Relaxed structures: C2/m TaSb2(001) on F-43m CdS(110)

4 cells of TaSb2(001) on 3 of CdS(110), with [010] along [1-1-2]; the film is strained by −0.9% and −2.2% in the plane and +1.2% along its normal. The learned potential PET-MAD placed the film on the substrate, for up to three pairs of terminations. DFT then relaxed up to 6 Å on each side of the interface, with the rest of the substrate held and the rest of the film rigid, and the same atoms of each slab alone.

The strained slab of C2/m TaSb2(001) alone (32 Sb and 16 Ta atoms), relaxed in r2SCAN+rVV10:
48
Lattice="4.1451 5.862 0 -8.2902 5.862 0 0 0 25.6" pbc="T T F"
Sb 0.853 2.564 6.477
Sb -4.328 4.029 6.477
Sb 2.926 5.495 6.477
Sb -2.255 6.96 6.477
Ta -1.546 4.26 6.631
Ta -6.727 5.725 6.631
Ta 0.527 7.191 6.631
Ta -4.655 8.656 6.631
Sb -1.851 2.277 8.555
Sb 0.221 5.208 8.555
Sb -4.96 6.673 8.555
Sb -2.887 9.604 8.555
Ta -2.617 5.019 8.971
Ta -7.798 6.484 8.971
Ta -0.544 7.95 8.971
Ta -5.726 9.415 8.971
Sb 0.793 2.619 11.042
Sb -4.388 4.085 11.042
Sb 2.865 5.55 11.042
Sb -2.316 7.016 11.042
Sb -1.436 4.161 11.54
Sb -6.618 5.627 11.54
Sb 0.636 7.092 11.54
Sb -4.545 8.558 11.54
Ta -3.193 3.214 13.542
Ta -1.12 6.145 13.542
Ta -6.302 7.61 13.542
Ta -4.229 10.541 13.542
Sb -0.82 1.564 14.12
Sb 1.253 4.495 14.12
Sb -3.929 5.96 14.12
Sb -1.856 8.891 14.12
Sb -1.588 4.288 15.761
Sb -6.77 5.753 15.761
Sb 0.484 7.219 15.761
Sb -4.697 8.684 15.761
Ta 0.77 2.627 16.3
Ta -4.411 4.093 16.3
Ta 2.843 5.558 16.3
Ta -2.339 7.024 16.3
Sb -1.073 1.731 18.311
Sb 1 4.662 18.311
Sb -4.182 6.127 18.311
Sb -2.109 9.058 18.311
Sb -3.442 3.401 19.006
Sb -1.369 6.332 19.006
Sb -6.55 7.797 19.006
Sb -4.478 10.728 19.006

The interface (33 Cd, 33 S, 32 Sb and 16 Ta atoms), relaxed in r2SCAN+rVV10:
114
Lattice="4.1451 5.862 0 -8.2902 5.862 0 0 0 50.4" pbc="T T F"
S -2.065 1.59 6.74
S -6.21 7.452 6.74
S -2.065 7.452 6.74
Cd 0.007 0.443 7.389
Cd -4.138 6.305 7.389
Cd 0.007 6.305 7.389
Cd -2.067 2.965 8.837
Cd 2.078 2.965 8.837
Cd -2.067 8.827 8.837
S -4.14 4.418 9.006
S 0.005 4.418 9.006
S -4.14 10.28 9.006
S -2.069 1.511 10.977
S -6.214 7.373 10.977
S -2.069 7.373 10.977
Cd 0.003 0.048 11.071
Cd -4.142 5.91 11.071
Cd 0.003 5.91 11.071
Cd -2.072 2.931 13.082
Cd 2.072 2.931 13.082
S -4.145 4.396 13.082
S 0 4.397 13.082
Cd -2.072 8.793 13.082
S -4.145 10.258 13.082
Cd 0 0 15.154
S -2.073 1.466 15.154
Cd -4.145 5.862 15.154
Cd 0 5.862 15.154
S -6.218 7.327 15.154
S -2.073 7.328 15.154
Cd -2.072 2.931 17.227
Cd 2.072 2.931 17.227
S -4.145 4.396 17.227
S 0 4.397 17.227
Cd -2.072 8.793 17.227
S -4.145 10.258 17.227
Cd 0 0 19.299
S -2.073 1.466 19.299
Cd -4.145 5.862 19.299
Cd 0 5.862 19.299
S -6.218 7.327 19.299
S -2.073 7.328 19.299
Cd -2.072 2.931 21.372
Cd 2.072 2.931 21.372
S -4.145 4.396 21.372
S 0 4.397 21.372
Cd -2.072 8.793 21.372
S -4.145 10.258 21.372
Cd -0.013 0.031 23.404
S -2.079 1.494 23.447
Cd -4.159 5.883 23.421
Cd -0.01 5.903 23.4
S -6.229 7.346 23.447
S -2.092 7.348 23.464
Cd -2.097 2.966 25.529
Cd 2.081 2.96 25.511
S -4.204 4.384 25.456
S 0.005 4.408 25.458
S -4.165 10.294 25.469
Cd -2.125 8.787 25.581
Cd 0.1 6.131 27.232
Cd -0.16 0.164 27.411
Cd -4.15 5.793 27.547
S -6.202 7.321 27.558
S -2.097 1.73 27.685
S -2.171 7.329 27.652
Sb 1.139 2.589 29.726
Sb -4.094 4.026 29.818
Sb -0.879 6.151 29.942
Sb -3.919 10.54 29.895
Ta 0.325 0.899 31.768
Ta 2.501 3.915 31.756
Ta -0.683 8.19 31.85
Ta -2.701 5.381 31.866
Sb -5.589 5.175 32.225
Sb -0.378 3.677 32.283
Sb 1.691 6.597 32.312
Sb -3.505 8.057 32.29
Sb -3.2 3.465 33.949
Sb -6.318 7.856 33.91
Sb -1.129 6.398 34.023
Sb -4.237 10.798 33.963
Ta -0.835 1.789 34.489
Ta 1.244 4.715 34.477
Ta -3.944 6.183 34.481
Ta -1.879 9.128 34.451
Sb -0.554 3.779 36.496
Sb -5.736 5.245 36.496
Sb 1.518 6.71 36.496
Sb -3.663 8.175 36.496
Sb 0.357 0.97 36.994
Sb 2.43 3.901 36.994
Sb -2.751 5.367 36.994
Sb -0.679 8.298 36.994
Ta 0.656 2.946 39.005
Ta -4.525 4.412 39.005
Ta 2.729 5.877 39.005
Ta -2.453 7.343 39.005
Sb -2.189 2.762 39.497
Sb -0.116 5.693 39.497
Sb -5.298 7.159 39.497
Sb -3.225 10.09 39.497
Sb 0.231 1.049 41.262
Sb 2.304 3.98 41.262
Sb -2.877 5.446 41.262
Sb -0.805 8.377 41.262
Ta -0.571 3.816 41.604
Ta -5.753 5.282 41.604
Ta 1.501 6.747 41.604
Ta -3.68 8.213 41.604
Sb -1.495 2.266 43.711
Sb 0.578 5.197 43.711
Sb -4.604 6.662 43.711
Sb -2.531 9.593 43.711

The strained slab of C2/m TaSb2(001) alone (32 Sb and 16 Ta atoms), relaxed in r2SCAN+rVV10:
48
Lattice="4.1451 5.862 0 -8.2902 5.862 0 0 0 26.88" pbc="T T F"
Sb 1.006 2.781 6.521
Sb -4.238 4.152 6.52
Sb -0.876 6.186 6.541
Sb -3.933 10.653 6.541
Ta 0.295 0.893 8.458
Ta 2.555 3.962 8.467
Ta -2.699 5.454 8.459
Ta -0.693 8.162 8.468
Sb -0.433 3.733 8.928
Sb -5.618 5.193 8.926
Sb 1.673 6.629 8.979
Sb -3.502 8.104 8.979
Sb -3.206 3.496 10.581
Sb -6.319 7.886 10.581
Sb -1.142 6.414 10.681
Sb -4.237 10.831 10.681
Ta -0.836 1.817 11.14
Ta 1.23 4.749 11.119
Ta -3.947 6.211 11.139
Ta -1.878 9.148 11.12
Sb -0.559 3.806 13.155
Sb -5.74 5.272 13.155
Sb 1.514 6.737 13.155
Sb -3.667 8.203 13.155
Sb 0.353 0.998 13.653
Sb 2.426 3.929 13.653
Sb -2.756 5.394 13.653
Sb -0.683 8.325 13.653
Ta 0.652 2.974 15.664
Ta -4.529 4.439 15.664
Ta 2.724 5.905 15.664
Ta -2.457 7.37 15.664
Sb -2.193 2.79 16.156
Sb -0.121 5.721 16.156
Sb -5.302 7.186 16.156
Sb -3.229 10.117 16.156
Sb 0.227 1.076 17.921
Sb 2.3 4.007 17.921
Sb -2.882 5.473 17.921
Sb -0.809 8.404 17.921
Ta -0.576 3.844 18.263
Ta -5.757 5.309 18.263
Ta 1.497 6.775 18.263
Ta -3.684 8.24 18.263
Sb -1.499 2.293 20.37
Sb 0.573 5.224 20.37
Sb -4.608 6.69 20.37
Sb -2.535 9.621 20.37
